Relaxed structures from a DFT study of Rh(CO)4 adsorbed on Rh(111)

They can include metastable forms and reference structures, such as a clean host or a free molecule. Learned potentials proposed many of the starting structures, and made any amorphous part.

A slab (C4O4Rh65), relaxed in rev-vdW-DF2 with the first 32 atoms held:
73
Lattice="10.7803 0 0 -5.3901 9.336 0 0 0 25" pbc="T T F"
Rh 0 1.556 6
Rh 2.695 1.556 6
Rh 5.39 1.556 6
Rh 8.085 1.556 6
Rh -1.347 3.89 6
Rh 1.347 3.89 6
Rh 4.043 3.89 6
Rh 6.738 3.89 6
Rh -2.695 6.224 6
Rh 0 6.224 6
Rh 2.695 6.224 6
Rh 5.39 6.224 6
Rh -4.043 8.558 6
Rh -1.348 8.558 6
Rh 1.348 8.558 6
Rh 4.043 8.558 6
Rh 1.347 0.778 8.2
Rh 4.043 0.778 8.2
Rh 6.738 0.778 8.2
Rh 9.433 0.778 8.2
Rh 0 3.112 8.2
Rh 2.695 3.112 8.2
Rh 5.39 3.112 8.2
Rh 8.085 3.112 8.2
Rh -1.347 5.446 8.2
Rh 1.347 5.446 8.2
Rh 4.043 5.446 8.2
Rh 6.738 5.446 8.2
Rh -2.695 7.78 8.2
Rh 0 7.78 8.2
Rh 2.695 7.78 8.2
Rh 5.39 7.78 8.2
Rh -0.001 0.008 10.359
Rh 2.691 0.003 10.368
Rh 5.381 0 10.361
Rh 8.079 0.007 10.364
Rh 1.336 2.339 10.36
Rh 4.028 2.338 10.364
Rh 6.734 2.34 10.362
Rh -1.346 2.353 10.375
Rh -2.689 4.667 10.375
Rh -0.019 4.659 10.378
Rh 2.679 4.668 10.364
Rh 5.385 4.668 10.363
Rh -4.04 7.004 10.363
Rh -1.344 6.995 10.38
Rh 1.331 7 10.372
Rh 4.027 7.005 10.363
Rh 5.375 1.566 12.526
Rh 8.07 1.554 12.523
Rh 4.056 3.916 12.523
Rh 6.701 3.894 12.527
Rh -2.74 6.248 12.521
Rh 2.7 6.237 12.538
Rh 5.372 6.236 12.524
Rh -4.062 8.537 12.521
Rh -1.369 8.595 12.541
Rh 1.347 8.582 12.521
Rh 4.032 8.567 12.526
Rh -0.042 1.538 12.59
Rh 2.71 1.554 12.621
Rh 1.354 3.933 12.563
Rh -1.414 3.902 12.717
Rh -0.009 6.276 12.656
C 1.352 2.352 13.881
C -0.32 6.529 14.612
C -1.666 3.925 14.671
Rh 0.23 4.66 14.918
O 1.21 2.501 15.087
O -0.703 7.454 15.249
O 8.296 3.663 15.476
C 0.253 4.845 16.816
O 0.252 4.995 17.953

A slab (C4O4Rh65), relaxed in rev-vdW-DF2 with the first 32 atoms held:
73
Lattice="10.7803 0 0 -5.3901 9.336 0 0 0 25" pbc="T T F"
Rh 0 1.556 6
Rh 2.695 1.556 6
Rh 5.39 1.556 6
Rh 8.085 1.556 6
Rh -1.347 3.89 6
Rh 1.347 3.89 6
Rh 4.043 3.89 6
Rh 6.738 3.89 6
Rh -2.695 6.224 6
Rh 0 6.224 6
Rh 2.695 6.224 6
Rh 5.39 6.224 6
Rh -4.043 8.558 6
Rh -1.348 8.558 6
Rh 1.348 8.558 6
Rh 4.043 8.558 6
Rh 1.347 0.778 8.2
Rh 4.043 0.778 8.2
Rh 6.738 0.778 8.2
Rh 9.433 0.778 8.2
Rh 0 3.112 8.2
Rh 2.695 3.112 8.2
Rh 5.39 3.112 8.2
Rh 8.085 3.112 8.2
Rh -1.347 5.446 8.2
Rh 1.347 5.446 8.2
Rh 4.043 5.446 8.2
Rh 6.738 5.446 8.2
Rh -2.695 7.78 8.2
Rh 0 7.78 8.2
Rh 2.695 7.78 8.2
Rh 5.39 7.78 8.2
Rh 10.767 0 10.349
Rh 8.071 4.671 10.348
Rh 2.683 0.004 10.358
Rh 5.389 0.007 10.358
Rh 8.08 0.021 10.386
Rh 1.333 2.337 10.373
Rh 4.044 2.338 10.364
Rh 6.742 2.342 10.391
Rh 9.416 2.334 10.381
Rh -0.014 4.657 10.375
Rh 2.698 4.664 10.36
Rh 5.398 4.66 10.384
Rh -1.36 6.993 10.364
Rh 1.339 7.002 10.363
Rh 4.035 7.002 10.368
Rh 6.729 7 10.363
Rh 2.708 1.533 12.529
Rh 5.352 1.532 12.521
Rh 3.992 3.894 12.536
Rh -2.708 6.228 12.528
Rh 2.671 6.223 12.523
Rh 5.365 6.249 12.527
Rh -0.02 6.252 12.533
Rh 1.325 8.537 12.52
Rh -4.051 8.566 12.523
Rh -1.366 8.551 12.521
Rh 4.045 8.553 12.523
Rh 0.01 1.532 12.603
Rh -1.369 3.905 12.574
Rh 1.347 3.896 12.627
Rh 8.053 1.507 12.723
Rh 6.678 3.914 12.65
C -0.002 3.135 13.931
C 6.286 3.764 14.598
C 7.882 1.299 14.675
Rh 8.177 3.309 14.914
O -0.191 3.098 15.132
O 5.296 3.884 15.242
O 7.687 0.459 15.477
C 8.038 3.433 16.815
O 7.911 3.51 17.952

A slab (C4O4Rh65), relaxed in rev-vdW-DF2 with the first 32 atoms held:
73
Lattice="10.7803 0 0 -5.3901 9.336 0 0 0 25" pbc="T T F"
Rh 0 1.556 6
Rh 2.695 1.556 6
Rh 5.39 1.556 6
Rh 8.085 1.556 6
Rh -1.347 3.89 6
Rh 1.347 3.89 6
Rh 4.043 3.89 6
Rh 6.738 3.89 6
Rh -2.695 6.224 6
Rh 0 6.224 6
Rh 2.695 6.224 6
Rh 5.39 6.224 6
Rh -4.043 8.558 6
Rh -1.348 8.558 6
Rh 1.348 8.558 6
Rh 4.043 8.558 6
Rh 1.347 0.778 8.2
Rh 4.043 0.778 8.2
Rh 6.738 0.778 8.2
Rh 9.433 0.778 8.2
Rh 0 3.112 8.2
Rh 2.695 3.112 8.2
Rh 5.39 3.112 8.2
Rh 8.085 3.112 8.2
Rh -1.347 5.446 8.2
Rh 1.347 5.446 8.2
Rh 4.043 5.446 8.2
Rh 6.738 5.446 8.2
Rh -2.695 7.78 8.2
Rh 0 7.78 8.2
Rh 2.695 7.78 8.2
Rh 5.39 7.78 8.2
Rh 8.08 0 10.358
Rh -1.35 2.339 10.358
Rh 1.349 2.327 10.36
Rh 4.032 2.327 10.361
Rh 6.729 2.339 10.357
Rh -2.7 4.688 10.376
Rh -0.012 4.681 10.361
Rh 2.689 4.671 10.357
Rh 5.391 4.68 10.361
Rh -4.036 7.012 10.4
Rh -1.366 7.013 10.399
Rh 1.33 7.006 10.361
Rh 4.049 7.004 10.361
Rh -5.38 9.33 10.375
Rh -2.7 9.325 10.4
Rh -0.02 9.33 10.376
Rh -0.023 1.589 12.518
Rh 2.684 1.596 12.531
Rh 5.395 1.584 12.515
Rh 8.075 1.562 12.517
Rh -1.338 3.869 12.518
Rh 1.346 3.897 12.522
Rh 4.028 3.899 12.523
Rh 6.716 3.873 12.515
Rh 0.024 6.211 12.531
Rh 2.688 6.222 12.522
Rh 5.351 6.212 12.53
Rh 1.369 8.56 12.518
Rh 4.002 8.562 12.518
Rh -2.697 6.161 12.679
Rh -4.117 8.6 12.68
Rh -1.294 8.593 12.678
C -2.714 5.733 14.598
C -4.5 8.798 14.603
C -0.95 8.853 14.597
Rh -2.714 7.792 14.869
O -2.722 4.842 15.367
O -5.285 9.23 15.366
O -0.199 9.333 15.365
C -2.71 7.79 16.769
O -2.709 7.79 17.917
